Relaxed surfaces of Ho2Mn2O7 (Fd-3m)

Miller indices refer to the conventional cell with roughly a = 9.9 Å. A slab's termination, or an adsorbate's site, needn't be the most stable one. Unless it was free, the lattice is the bulk crystal's, which may come from another functional.

A (211) slab (16 Ho, 16 Mn and 56 O atoms, net moment 48 μB), relaxed in r2SCAN+U with the first 32 atoms held:
88
Lattice="6.9822 0 0 0 17.1028 0 0 0 23.4024" pbc="T T F"
O 1.746 5.249 9.075
O 1.746 9.525 9.075
Ho 1.746 2.85 9.444
Mn 5.237 2.85 9.444
O 5.237 9.264 9.444
Mn 1.746 11.402 9.444
Ho 5.237 11.402 9.444
O 5.237 13.54 9.444
O 1.746 0.452 9.813
O 1.746 13.279 9.813
O 3.811 1.877 10.267
O 6.662 1.877 10.267
O 3.811 6.153 10.267
O 6.662 6.153 10.267
Mn 0 0 10.452
Mn 3.491 0 10.452
Ho 0 8.551 10.452
Ho 3.491 8.551 10.452
O 0.32 10.95 10.636
O 3.171 10.95 10.636
O 0.32 15.226 10.636
O 3.171 15.226 10.636
O 5.237 3.824 11.09
O 5.237 16.651 11.09
O 1.746 3.563 11.46
Ho 1.746 5.701 11.46
Mn 5.237 5.701 11.46
O 1.746 7.839 11.46
Mn 1.746 14.252 11.46
Ho 5.237 14.252 11.46
O 5.237 7.578 11.829
O 5.237 11.853 11.829
O 3.095 9.098 6.336
O 0.36 8.896 6.358
Ho 3.789 3.204 6.745
O 2.988 5.283 6.718
O 0.616 5.383 6.755
Mn 3.365 10.805 6.833
O 2.147 2.079 7.227
O 5.07 10.639 7.175
O 5.238 15.17 7.218
O 1.751 15.004 7.282
Ho 5.302 8.397 7.36
Mn 1.633 8.482 7.453
Ho 1.714 17.097 7.649
O 5.138 1.742 7.717
Mn 5.215 16.933 7.69
O 5.231 6.093 7.799
O 3.147 12.049 8.194
O 3.163 7.567 8.297
O 0.333 11.917 8.303
O 0.291 7.536 8.376
Ho 0.08 14.112 8.376
Ho 3.449 14.298 8.443
Mn 6.981 5.661 8.46
Mn 3.47 5.768 8.453
O 3.617 16.655 8.598
O 6.814 16.706 8.607
O 6.651 3.813 8.688
O 3.823 3.851 8.729
O 0.332 13.252 12.175
O 3.161 13.29 12.215
O 0.126 0.448 12.306
O 3.323 0.398 12.297
Mn 3.49 11.442 12.444
Ho 6.94 2.805 12.46
Ho 3.572 2.991 12.528
O 3.782 9.566 12.529
Mn 6.961 11.335 12.451
O 3.825 5.187 12.601
O 6.654 9.536 12.605
O 6.638 5.054 12.708
O 1.739 11.011 13.106
Mn 1.724 0.17 13.214
O 1.647 15.36 13.186
Ho 5.205 0.005 13.255
Mn 5.124 8.62 13.45
Ho 1.811 8.705 13.544
O 5.242 2.098 13.622
O 1.747 1.933 13.685
O 1.578 6.463 13.729
O 5.638 15.023 13.677
Mn 6.855 6.298 14.07
O 4.108 11.724 14.149
O 6.479 11.82 14.186
Ho 0.299 13.899 14.158
O 3.852 8.201 14.542
O 6.589 8.006 14.567
